Relaxed structures: R-3c AlF3(01-12) on P42/mcm AgTaF6(001)

2 cells of AlF3(01-12) on 2 of AgTaF6(001), with [2-1-10] along [100]; the film is strained by +3.2% and −0.9% in the plane and +0.5% along its normal. The learned potential PET-MAD placed the film on the substrate, for up to three pairs of terminations. DFT then relaxed up to 6 Å on each side of the interface, with the rest of the substrate held and the rest of the film rigid, and the same atoms of each slab alone.

The interface (8 Ag, 24 Al, 120 F and 8 Ta atoms), relaxed in r2SCAN+rVV10:
160
Lattice="4.9509 0 0 0 9.9017 0 0 0 51.2" pbc="T T F"
F 1.515 1.601 6.541
F 3.444 8.215 6.514
F 3.377 3.413 6.618
F 1.556 6.421 6.61
Ag 4.938 9.872 6.553
Ta 2.572 7.228 7.95
Ta 2.377 2.606 7.97
F 1.014 3.895 8.046
F 3.929 5.933 8.029
F 3.671 1.172 8.137
F 1.297 8.677 8.111
F 1.346 1.55 9.21
F 3.621 8.28 9.18
F 3.324 3.495 9.348
F 1.631 6.356 9.342
Ag 4.936 4.941 10.33
Ag 4.923 9.88 10.359
F 3.435 1.516 11.323
F 1.516 3.435 11.323
F 3.435 6.466 11.323
F 1.516 8.386 11.323
F 1.121 1.121 12.662
Ta 2.475 2.475 12.662
F 3.829 3.829 12.662
F 1.121 6.072 12.662
Ta 2.475 7.426 12.662
F 3.829 8.78 12.662
F 3.435 1.516 14.001
F 1.516 3.435 14.001
F 3.435 6.466 14.001
F 1.516 8.386 14.001
Ag 0 0 14.981
Ag 0 4.951 14.981
F 1.516 1.516 15.961
F 3.435 3.435 15.961
F 1.516 6.466 15.961
F 3.435 8.386 15.961
F 3.829 1.121 17.3
Ta 2.475 2.475 17.3
F 1.121 3.829 17.3
F 3.829 6.072 17.3
Ta 2.475 7.426 17.3
F 1.121 8.78 17.3
F 1.461 1.578 18.633
F 1.456 6.533 18.64
F 3.38 3.442 18.674
F 3.368 8.392 18.675
Ag 0.361 4.588 19.598
Ag 0.551 9.396 19.651
F 3.546 0.816 20.415
F 3.589 6.05 20.538
F 1.355 1.079 21.293
F 4.468 2.868 21.3
F 2.161 3.445 21.291
F 1.357 6.154 21.321
F 4.184 8.236 21.321
Ta 2.981 1.795 21.919
F 1.748 8.531 21.876
Ta 2.912 7.051 22.026
Ag 0.697 4.24 22.782
F 4.122 0.764 22.947
F 3.997 5.872 23.041
F 1.791 1.407 23.629
F 3.429 3.291 23.623
F 1.703 6.383 23.71
F 3.444 8.234 23.699
F 0.393 9.501 25.033
F 0.348 4.577 25.102
F 4.897 2.083 25.213
F 4.878 7.018 25.326
Al 1.396 1.054 25.376
Al 3.828 3.492 25.401
Al 3.88 8.483 25.414
F 2.866 0.048 25.548
F 2.835 4.978 25.535
Al 1.413 6.074 25.458
F 2.388 2.512 25.796
F 2.426 7.484 25.884
F 1.037 0.893 27.148
F 4.265 3.545 27.155
F 1.051 5.841 27.187
F 4.303 8.525 27.175
F 2.896 1.931 28.613
F 2.456 4.406 28.643
F 2.905 6.882 28.6
F 2.436 9.339 28.648
Al 1.437 0.901 28.908
Al 3.911 3.391 28.915
Al 1.446 5.859 28.93
Al 3.911 8.349 28.916
F 0.424 2.368 29.163
F 4.935 4.837 29.243
F 0.423 7.319 29.174
F 4.926 9.801 29.253
F 1.887 0.839 30.66
F 3.487 3.316 30.663
F 1.887 5.79 30.66
F 3.487 8.267 30.663
F 4.931 1.754 32.082
F 0.44 4.226 32.087
F 4.931 6.705 32.082
F 0.44 9.177 32.087
Al 1.448 0.742 32.399
Al 3.924 3.216 32.4
Al 1.448 5.692 32.399
Al 3.924 8.167 32.4
F 2.458 2.205 32.712
F 2.918 4.681 32.709
F 2.458 7.156 32.712
F 2.918 9.632 32.709
F 1.011 0.644 34.139
F 4.363 3.119 34.136
F 1.011 5.595 34.139
F 4.363 8.07 34.136
F 2.915 1.555 35.563
F 2.455 4.034 35.558
F 2.915 6.506 35.563
F 2.455 8.985 35.558
Al 1.449 0.545 35.876
Al 3.923 3.021 35.875
Al 1.449 5.495 35.876
Al 3.923 7.972 35.875
F 0.442 2.01 36.185
F 4.933 4.485 36.188
F 0.442 6.96 36.185
F 4.933 9.436 36.188
F 1.887 0.448 37.612
F 3.487 2.924 37.615
F 1.887 5.398 37.612
F 3.487 7.875 37.615
F 4.931 1.362 39.034
F 0.44 3.834 39.039
F 4.931 6.313 39.034
F 0.44 8.785 39.039
Al 1.45 0.351 39.316
Al 1.45 5.302 39.316
Al 3.93 2.823 39.398
Al 3.93 7.773 39.398
F 2.461 1.802 39.674
F 2.906 4.285 39.673
F 2.461 6.753 39.674
F 2.906 9.236 39.673
F 0.971 0.267 41.029
F 0.971 5.218 41.029
F 4.329 2.753 41.172
F 4.329 7.704 41.172
F 2.901 1.222 42.591
F 2.525 3.782 42.639
F 2.901 6.173 42.591
F 2.525 8.733 42.639
Al 1.451 0.22 42.69
Al 1.451 5.171 42.69
Al 3.962 2.679 43.044
Al 3.962 7.63 43.044
F 0.508 1.609 43.194
F 0.135 4.127 43.222
F 0.508 6.559 43.194
F 0.135 9.078 43.222
F 3.536 2.592 44.655
F 3.536 7.543 44.655

The strained slab of R-3c AlF3(01-12) alone (24 Al and 72 F atoms), relaxed in r2SCAN+rVV10:
96
Lattice="4.9509 0 0 0 9.9017 0 0 0 34.56" pbc="T T F"
F 1.852 1.161 6.788
F 1.849 6.068 6.785
F 4.888 2.131 8.249
F 0.305 4.565 8.217
F 4.901 7.087 8.231
F 0.314 9.512 8.197
Al 1.435 1.061 8.395
Al 1.438 6.004 8.394
Al 3.942 3.519 8.735
Al 3.948 8.47 8.725
F 2.872 4.906 8.813
F 2.499 7.469 8.822
F 2.868 9.851 8.789
F 2.499 2.513 8.851
F 1.074 0.991 10.253
F 1.081 5.932 10.252
F 4.426 3.47 10.392
F 4.417 8.424 10.387
F 2.496 4.413 11.743
F 2.929 6.895 11.75
F 2.497 9.365 11.742
F 2.927 1.946 11.751
Al 1.47 0.916 12.021
Al 1.471 5.866 12.021
Al 3.945 3.391 12.105
Al 3.944 8.342 12.104
F 0.454 2.361 12.373
F 0.021 4.847 12.379
F 0.454 7.312 12.372
F 0.019 9.799 12.374
F 1.89 0.838 13.809
F 3.489 3.315 13.812
F 1.89 5.789 13.809
F 3.489 8.265 13.812
F 4.934 1.753 15.231
F 0.443 4.225 15.236
F 4.934 6.704 15.231
F 0.443 9.176 15.236
Al 1.45 0.74 15.548
Al 3.927 3.215 15.548
Al 1.45 5.691 15.548
Al 3.927 8.165 15.548
F 2.461 2.204 15.861
F 2.92 4.68 15.858
F 2.461 7.155 15.861
F 2.92 9.631 15.858
F 1.014 0.643 17.288
F 4.365 3.118 17.285
F 1.014 5.594 17.288
F 4.365 8.068 17.285
F 2.918 1.554 18.712
F 2.458 4.032 18.707
F 2.918 6.504 18.712
F 2.458 8.983 18.707
Al 1.452 0.543 19.024
Al 3.926 3.02 19.024
Al 1.452 5.494 19.024
Al 3.926 7.971 19.024
F 0.445 2.008 19.334
F 4.936 4.484 19.337
F 0.445 6.959 19.334
F 4.936 9.434 19.337
F 1.89 0.446 20.761
F 3.489 2.923 20.764
F 1.89 5.397 20.761
F 3.489 7.874 20.764
F 4.934 1.361 22.183
F 0.443 3.833 22.188
F 4.934 6.312 22.183
F 0.443 8.784 22.188
Al 1.453 0.349 22.464
Al 3.933 2.821 22.547
Al 1.453 5.3 22.464
Al 3.933 7.772 22.547
F 2.464 1.801 22.823
F 2.909 4.284 22.821
F 2.464 6.752 22.823
F 2.909 9.235 22.821
F 0.973 0.266 24.177
F 0.973 5.216 24.177
F 4.331 2.752 24.32
F 4.331 7.703 24.32
F 2.904 1.221 25.74
F 2.904 6.172 25.74
Al 1.453 0.219 25.839
F 2.527 3.781 25.788
Al 1.453 5.17 25.839
F 2.527 8.732 25.788
Al 3.965 2.678 26.193
Al 3.965 7.629 26.193
F 0.51 1.607 26.343
F 0.51 6.558 26.343
F 0.138 4.126 26.371
F 0.138 9.076 26.371
F 3.538 2.591 27.804
F 3.538 7.542 27.804
